Relaxed structures from a DFT study of an O vacancy near the interface of Al2O3 on GaN(0001)

They can include metastable forms and reference structures, such as a clean host or a free molecule. Learned potentials proposed many of the starting structures, and made any amorphous part.

A periodic cell (Al104Ga150H8N150O157), relaxed in HSE06:
569
Lattice="11.037 11.47 0 -11.92 11.47 0 -0.3313 -0.3754 23.6772" pbc="T T T"
N -3.62 5.496 0.043
N 0.789 10.084 0.039
N -4.058 16.974 0.042
N 0.356 21.564 0.04
N 2.529 4.013 0.069
N -0.524 4.783 0.123
N -3.177 13.931 0.119
N 8.296 13.927 0.118
N 2.08 15.472 0.083
N -0.966 16.259 0.127
N 0.338 1.692 0.196
N 4.747 6.271 0.182
N -4.522 8.557 0.154
N 6.964 8.557 0.15
N -7.576 9.368 0.188
N 3.901 9.363 0.185
N -5.381 11.646 0.241
N 6.095 11.641 0.235
N -0.109 13.157 0.201
N 4.303 17.736 0.167
N 1.68 7.064 0.259
N -1.441 7.832 0.3
N -2.329 10.892 0.285
N 9.158 10.893 0.278
N 1.242 18.534 0.257
N -1.872 19.307 0.285
Ga -8.931 10.635 0.746
Ga 2.54 10.624 0.743
Ga -6.758 12.961 0.678
Ga 4.711 12.95 0.674
Ga -9.759 13.674 0.698
Ga 1.713 13.661 0.708
Ga -4.564 15.214 0.678
Ga 6.907 15.208 0.676
Ga -1.004 3.01 0.774
Ga 1.225 5.243 0.8
Ga -1.903 6.001 0.804
Ga -4.926 6.751 0.772
Ga 3.476 7.576 0.826
Ga 0.336 8.356 0.839
Ga -5.813 9.832 0.831
Ga 5.664 9.827 0.826
Ga -0.517 11.335 0.802
Ga -1.445 14.482 0.778
Ga -7.608 15.942 0.754
Ga 3.866 15.94 0.751
Ga 0.782 16.714 0.806
Ga -2.344 17.479 0.803
Ga -5.363 18.225 0.776
Ga 3.039 19.045 0.82
Ga -0.098 19.831 0.833
Ga -0.952 22.812 0.8
Ga -2.8 9.086 0.889
Ga 8.685 9.087 0.88
Ga -3.62 12.205 0.858
Ga 7.856 12.199 0.852
N 2.113 2.206 2.671
N -0.98 2.973 2.723
N 4.305 4.492 2.716
N 1.226 5.263 2.742
N -4.952 6.787 2.732
N 6.53 6.79 2.735
N -8.938 10.626 2.709
N 2.536 10.621 2.708
N -0.528 11.373 2.745
N -6.735 12.917 2.668
N 4.738 12.911 2.665
N 1.668 13.67 2.678
N -1.42 14.444 2.728
N -4.525 15.202 2.679
N 6.948 15.199 2.675
N 3.861 15.96 2.713
N 0.784 16.733 2.747
N -0.967 22.847 2.74
N -1.87 6.014 2.754
N 3.433 7.564 2.759
N 0.349 8.331 2.773
N -2.761 9.092 2.812
N 8.721 9.092 2.803
N -5.833 9.857 2.767
N 5.644 9.854 2.762
N -3.634 12.165 2.784
N 7.843 12.161 2.777
N -2.309 17.488 2.753
N 2.994 19.034 2.757
N -0.089 19.802 2.768
Ga -8.488 12.411 3.344
Ga 2.986 12.402 3.348
Ga -6.281 14.69 3.338
Ga 5.193 14.684 3.333
Ga 0.354 1.701 3.358
Ga 2.548 3.98 3.364
Ga -0.538 4.751 3.387
Ga -3.642 5.498 3.361
Ga 4.761 6.276 3.36
Ga 1.669 7.044 3.397
Ga -1.425 7.803 3.393
Ga -4.527 8.568 3.409
Ga 6.954 8.571 3.407
Ga -7.611 9.358 3.375
Ga 3.864 9.357 3.375
Ga 0.793 10.111 3.409
Ga -2.303 10.885 3.405
Ga 9.178 10.885 3.395
Ga -5.414 11.658 3.372
Ga 6.062 11.653 3.369
Ga -0.092 13.166 3.364
Ga -3.197 13.957 3.378
Ga 8.281 13.955 3.368
Ga 2.104 15.444 3.364
Ga -0.981 16.221 3.391
Ga -4.081 16.972 3.364
Ga 4.318 17.742 3.36
Ga 1.229 18.514 3.395
Ga -1.863 19.275 3.39
Ga 0.354 21.584 3.401
N 0.347 1.693 5.315
N 2.54 3.984 5.322
N -0.538 4.748 5.339
N -3.636 5.511 5.313
N 4.757 6.29 5.311
N 1.661 7.039 5.341
N -1.421 7.804 5.343
N 6.963 8.587 5.349
N -7.614 9.352 5.327
N 3.861 9.352 5.323
N 9.184 10.879 5.341
N -5.406 11.65 5.322
N 6.071 11.646 5.319
N -8.497 12.405 5.304
N 2.976 12.396 5.309
N -0.099 13.159 5.322
N -3.185 13.938 5.336
N 8.294 13.939 5.323
N -6.279 14.695 5.299
N 5.196 14.689 5.294
N 2.094 15.447 5.324
N -0.982 16.216 5.345
N -4.075 16.986 5.317
N 4.313 17.753 5.314
N 1.22 18.508 5.343
N -1.86 19.275 5.34
N 0.343 21.573 5.343
N -4.518 8.584 5.352
N 0.782 10.102 5.354
N -2.3 10.879 5.353
Ga 4.314 4.504 5.934
Ga 4.738 12.912 5.949
Ga 3.869 15.962 5.93
Ga -0.088 -0.086 5.985
Ga 2.103 2.202 5.973
Ga -0.974 2.962 5.973
Ga 1.223 5.26 5.992
Ga -1.872 6.019 5.965
Ga -4.953 6.79 5.953
Ga 6.525 6.795 5.955
Ga 3.428 7.564 5.957
Ga 0.342 8.314 5.994
Ga -2.738 9.088 5.977
Ga 8.743 9.091 5.971
Ga -5.848 9.869 5.966
Ga 5.623 9.862 5.966
Ga -8.935 10.627 5.974
Ga 2.544 10.617 5.991
Ga -0.533 11.381 5.999
Ga -3.638 12.149 5.971
Ga 7.845 12.149 5.954
Ga -6.735 12.919 5.952
Ga 1.658 13.662 5.978
Ga -1.415 14.429 5.984
Ga -4.518 15.209 5.96
Ga 6.958 15.202 5.953
Ga 0.779 16.725 5.989
Ga -2.314 17.492 5.969
Ga 2.988 19.032 5.953
Ga -0.099 19.788 5.985
N 2.096 2.2 7.934
N -0.967 2.951 7.931
N -4.076 3.731 7.904
N 4.314 4.519 7.877
N -1.879 6.013 7.914
N -4.944 6.806 7.899
N 6.535 6.816 7.898
N -8.055 7.564 7.903
N 3.42 7.566 7.897
N 0.344 8.303 7.944
N -2.723 9.086 7.926
N -5.853 9.881 7.915
N 5.614 9.869 7.914
N -8.947 10.623 7.923
N 2.534 10.609 7.943
N -11.994 11.372 7.938
N -3.64 12.137 7.927
N 7.851 12.137 7.904
N -6.747 12.923 7.9
N 4.725 12.912 7.894
N 1.648 13.657 7.94
N -1.406 14.416 7.946
N -4.512 15.212 7.912
N 3.865 15.969 7.876
N -2.318 17.489 7.921
N -0.096 19.779 7.939
N -3.155 20.561 7.919
N 1.214 5.258 7.959
N -0.525 11.37 7.955
N 0.77 16.723 7.962
Ga -2.745 2.448 8.536
Ga 2.572 3.984 8.54
Ga -6.716 6.288 8.49
Ga 4.759 6.314 8.517
Ga -4.508 8.61 8.517
Ga 6.976 8.619 8.509
Ga -7.62 9.354 8.542
Ga 6.069 11.661 8.535
Ga -3.19 13.921 8.543
Ga -6.294 14.708 8.513
Ga 5.185 14.69 8.51
Ga 2.121 15.436 8.543
Ga 0.342 1.67 8.61
Ga -0.574 4.746 8.575
Ga -3.64 5.518 8.557
Ga 1.686 7.054 8.6
Ga -1.418 7.781 8.579
Ga 3.852 9.326 8.592
Ga -10.691 10.081 8.607
Ga 0.782 10.074 8.615
Ga -2.294 10.874 8.582
Ga 9.195 10.881 8.567
Ga -5.422 11.673 8.573
Ga -8.498 12.397 8.576
Ga 2.975 12.386 8.587
Ga -0.099 13.131 8.636
Ga -1.023 16.214 8.58
Ga -4.088 17.005 8.562
Ga 1.231 18.52 8.573
Ga -1.857 19.258 8.58
N -6.703 6.298 10.415
N 4.787 6.339 10.429
N -4.503 8.657 10.449
N 7 8.687 10.438
N -6.298 14.726 10.443
N 5.178 14.7 10.445
N -2.741 2.453 10.474
N 2.608 3.98 10.499
N -0.606 4.74 10.548
N -3.67 5.516 10.521
N -1.425 7.746 10.529
N 3.843 9.317 10.541
N -7.633 9.357 10.483
N -2.28 10.881 10.53
N 9.228 10.895 10.513
N -5.462 11.723 10.534
N 6.058 11.71 10.471
N -8.525 12.387 10.531
N 2.951 12.382 10.544
N -3.189 13.927 10.48
N 2.145 15.432 10.505
N -4.116 17.018 10.53
N -1.85 19.227 10.537
N 0.336 1.639 10.598
N 1.699 7.022 10.562
N -10.678 10.017 10.574
N 0.787 10.011 10.576
N -0.106 13.098 10.64
N -1.054 16.212 10.557
N 1.251 18.492 10.557
Ga 1.225 5.218 10.999
Ga 5.618 9.926 11.047
Ga -4.536 15.198 11.044
Ga 0.775 16.681 10.999
Ga -1.005 2.931 11.135
Ga -4.094 3.704 11.056
Ga 4.382 4.581 11.078
Ga -4.97 6.856 11.06
Ga 6.506 6.906 11.074
Ga -7.993 7.567 11.087
Ga -2.717 9.098 11.089
Ga 8.783 9.125 11.078
Ga -5.858 9.911 11.068
Ga 4.716 12.948 11.141
Ga -1.456 14.396 11.147
Ga 3.923 16.008 11.066
Ga 2.114 2.214 11.153
Ga 0.334 8.217 11.227
Ga -8.94 10.605 11.202
Ga 2.531 10.584 11.21
Ga -3.654 12.143 11.174
Ga 7.84 12.138 11.163
Ga -6.809 13.013 11.191
Ga 1.673 13.67 11.213
Ga -0.102 19.707 11.247
Ga -1.946 6.014 11.267
Ga -11.981 11.284 11.283
Ga -0.524 11.254 11.296
Ga -2.393 17.498 11.261
Ga 3.491 7.527 11.376
H -3.617 12.107 12.714
H 7.884 12.096 12.704
O 1.091 4.992 12.829
O -4.901 7.34 12.832
O 6.584 7.552 12.827
O 0.651 16.514 12.834
O -7.602 7.441 12.889
O -2.431 8.938 12.916
O -6.162 9.936 12.885
O 5.331 10.156 12.86
O -4.618 14.848 12.865
O 6.864 14.795 12.878
O 4.289 16.147 12.925
O -7.099 16.35 12.923
O -2.799 20.488 12.915
O 1.833 2.392 12.987
O 4.438 13.192 12.978
O -7.255 13.547 12.957
O -1.065 2.997 13.08
O -2.436 6.119 13.134
O 0.196 7.829 13.128
O -0.283 10.682 13.096
O -8.9 10.823 13.084
O 2.514 10.859 13.082
O 1.411 13.958 13.061
O -1.537 14.485 13.086
O -2.911 17.648 13.125
O -0.657 22.228 13.09
O -0.201 19.345 13.169
Al 4.046 6.317 13.686
Al -3.35 7.643 13.662
Al -3.735 19.208 13.652
Al 0.568 3.532 13.764
Al -6.191 8.321 13.804
Al 5.157 14.681 13.755
Al -6.312 14.857 13.756
Al 0.053 15.078 13.783
Al -2.734 2.916 13.88
Al 0.854 6.374 13.893
Al 5.467 8.682 13.889
Al 4.136 11.19 13.905
Al -3.22 14.382 13.898
Al 3.58 17.474 13.924
Al 0.399 17.86 13.936
Al -7.316 10.817 13.963
Al -0.934 9.161 14.061
Al -1.308 20.736 14.058
Al 1.105 11.046 14.292
Al -10.318 11.187 14.303
Al -8.929 13.84 14.361
O 2.491 6.317 14.639
Al 2.339 13.861 14.588
O -3.243 12.8 14.74
O -4.533 8.595 14.844
O 8.246 12.829 14.771
O -0.743 16.722 14.815
O 1.978 17.648 14.778
O -0.248 5.282 14.854
Al -2.099 5.745 14.912
O 5.061 7.109 14.899
O 7.043 8.737 14.869
O 4.274 9.604 14.932
Al -2.599 17.241 14.902
O -7.233 9.362 14.99
O -6.374 11.93 14.955
O -7.739 15.045 14.992
O 3.666 15.01 15.012
O -6.388 6.801 15.052
O -1.866 7.631 15.098
O 5.177 11.988 15.091
O -2.291 19.117 15.103
O 0.462 0.82 15.199
O -2.505 4.045 15.167
O 0.675 9.533 15.212
O -2.054 10.233 15.196
O 9.505 10.306 15.237
O -8.836 12.208 15.179
O 0.018 12.199 15.196
O 2.702 12.208 15.183
O -5.22 14.442 15.198
O 6.217 14.47 15.247
O -2.959 15.528 15.169
O 0.291 21.136 15.227
O 1.472 3.141 15.282
Al -1.757 11.947 15.347
Al 9.756 12.041 15.388
O 0.861 14.602 15.377
Al -4.888 12.633 15.557
Al 6.648 12.689 15.649
O -4.454 17.439 15.637
O -3.922 5.965 15.697
Al -3.539 9.635 15.91
Al 8.052 9.696 15.993
Al -4.995 7.312 16.128
Al 6.514 7.393 16.089
Al -4.005 4.25 16.287
Al -4.469 15.704 16.283
Al 2.521 6.569 16.392
O -4.234 11.09 16.526
Al -7.414 12.318 16.468
Al 4.126 12.342 16.536
Al 1.951 17.938 16.53
Al 0.714 2.079 16.611
Al -0.069 5.218 16.644
Al 4.107 9.248 16.61
O 7.327 11.137 16.611
Al -0.639 16.499 16.616
Al -7.433 9.138 16.682
Al 0.162 13.408 16.652
Al -7.606 15.432 16.703
Al 3.919 15.425 16.737
O -1.095 1.595 16.812
O 0.805 6.74 16.754
O 2.685 8.263 16.783
Al 0.942 8.878 16.847
O -1.596 12.886 16.822
O -8.933 8.205 16.855
O -2.223 17.292 16.934
O 0.288 17.896 16.941
Al 0.539 20.625 16.885
O -1.689 5.866 16.98
Al -1.92 7.632 17.019
Al -2.289 19.074 17.037
O -3.553 8.297 17.085
O 7.991 8.297 17.085
O -5.773 12.898 17.164
O 3.204 5.252 17.339
O 5.345 8.095 17.308
O 5.765 12.956 17.267
O -8.097 13.838 17.286
O 3.388 13.834 17.306
O -6.019 15.985 17.347
O -6.181 8.024 17.35
O -0.761 8.894 17.437
O -7.507 10.754 17.439
O 5.488 15.997 17.383
O 2.798 16.675 17.419
O -1.141 20.379 17.428
O 0.19 3.705 17.481
O 4.025 10.792 17.492
O -0.505 14.994 17.51
O -2.948 3.859 17.765
O -3.422 15.285 17.761
Al -1.94 2.477 18.037
Al -4.773 11.834 18.047
Al -2.348 13.928 18.006
Al 6.729 11.849 18.122
O 1.071 12.845 18.113
O -10.398 12.92 18.139
O 1.521 9.783 18.435
O -9.923 9.887 18.471
Al -2.407 5.381 18.712
O -3.424 12.65 18.729
Al -2.865 16.821 18.69
O 8.085 12.672 18.78
O -1.815 7.22 19.032
Al 5.071 7.699 19.026
Al -8.597 13.807 18.977
Al 2.845 13.782 18.987
O -2.218 18.676 18.975
Al -6.418 7.677 19.074
Al -1.211 9.317 19.114
Al -1.623 20.811 19.106
O -5.575 10.802 19.232
Al 1.093 11.4 19.166
Al -10.37 11.487 19.205
Al -6.031 16.113 19.172
Al 5.447 16.11 19.212
Al 0.354 3.512 19.348
Al -7.39 10.66 19.346
O 5.932 10.799 19.281
O -0.636 11.026 19.302
O 1.675 15.142 19.343
O -1.057 22.527 19.295
O 2.183 3.71 19.368
Al 2.926 5.361 19.359
O -6.836 6.012 19.436
O 4.644 6.026 19.362
O 1.641 6.654 19.421
O -7.742 8.823 19.406
O 3.747 8.819 19.428
O -2.801 10.127 19.38
O 8.705 10.131 19.364
Al 4.11 10.654 19.379
Al -0.149 14.937 19.392
O -1.219 16.428 19.44
Al 2.483 16.782 19.379
O -0.887 2.249 19.465
O -0.763 4.978 19.451
O -1.37 13.663 19.502
O 1.239 18.118 19.467
Al 1.932 8.453 19.646
O -8.518 12.084 19.597
O 2.943 12.055 19.599
Al 1.495 19.926 19.642
O -3.942 5.199 19.715
Al -2.069 11.972 19.677
Al 9.457 12.015 19.697
O -7.086 14.745 19.674
O 4.354 14.748 19.684
O -4.392 16.673 19.696
Al -0.225 6.684 19.846
Al -0.637 18.135 19.795
O -4.997 8.111 19.943
O 6.488 8.1 19.926
Al -4.376 9.7 19.873
Al 7.138 9.676 19.866
O 0.093 8.505 20.099
O -0.33 19.977 20.058
O -10.337 11.206 21.136
O 1.139 11.159 21.122
O 0.551 3.647 21.295
O 3.05 5.174 21.296
O -7.505 10.624 21.317
O 3.976 10.62 21.331
O 6.29 13.57 21.35
O 0.087 15.099 21.313
O 2.601 16.593 21.305
O -2.609 12.104 21.413
O 8.899 12.117 21.418
O -5.182 13.577 21.359
O 2.035 8.634 21.467
O -9.446 8.665 21.462
O 2.947 13.745 21.542
O -8.506 13.768 21.546
O 5.361 16.244 21.536
O -6.12 16.262 21.537
O -1.14 17.793 21.543
O -2.514 3.856 21.588
O -0.713 6.319 21.574
O 7.265 9.747 21.633
O -4.252 9.765 21.642
Al -6.673 14.427 21.557
Al 4.791 14.414 21.562
O -2.958 15.337 21.588
Al -4.322 16.604 21.649
Al -3.879 5.131 21.658
O -3.473 6.923 21.734
O -6.662 7.646 21.742
O 4.834 7.644 21.747
Al -8.75 11.937 21.678
Al 2.707 11.915 21.671
O -3.897 18.394 21.719
O -1.875 20.741 21.741
Al 2.248 3.666 21.849
O -1.464 9.262 21.759
Al 0.468 9.581 21.767
Al 0.042 21.078 21.771
Al -0.867 4.516 21.916
Al -4.858 8.075 21.894
Al 6.632 8.068 21.89
Al -3.571 13.611 21.91
Al 7.9 13.612 21.914
Al 1.786 15.107 21.871
Al -1.315 15.998 21.922
Al 4.479 5.906 22.005
Al -7.822 9.011 22.011
Al 3.658 8.998 22.006
Al 4.03 17.365 21.98
Al -2.723 10.48 22.142
Al 8.779 10.483 22.137
Al -2.287 19.001 22.137
Al -1.867 7.529 22.154
H -0.016 1.296 22.855
H 1.347 6.719 22.919
H -5.674 11.239 22.9
H 5.797 11.235 22.893
H -0.464 12.762 22.859
H 0.906 18.182 22.916
N -8.824 11.989 23.652
N 2.643 11.979 23.651
N -6.658 14.343 23.657
N 4.811 14.333 23.652
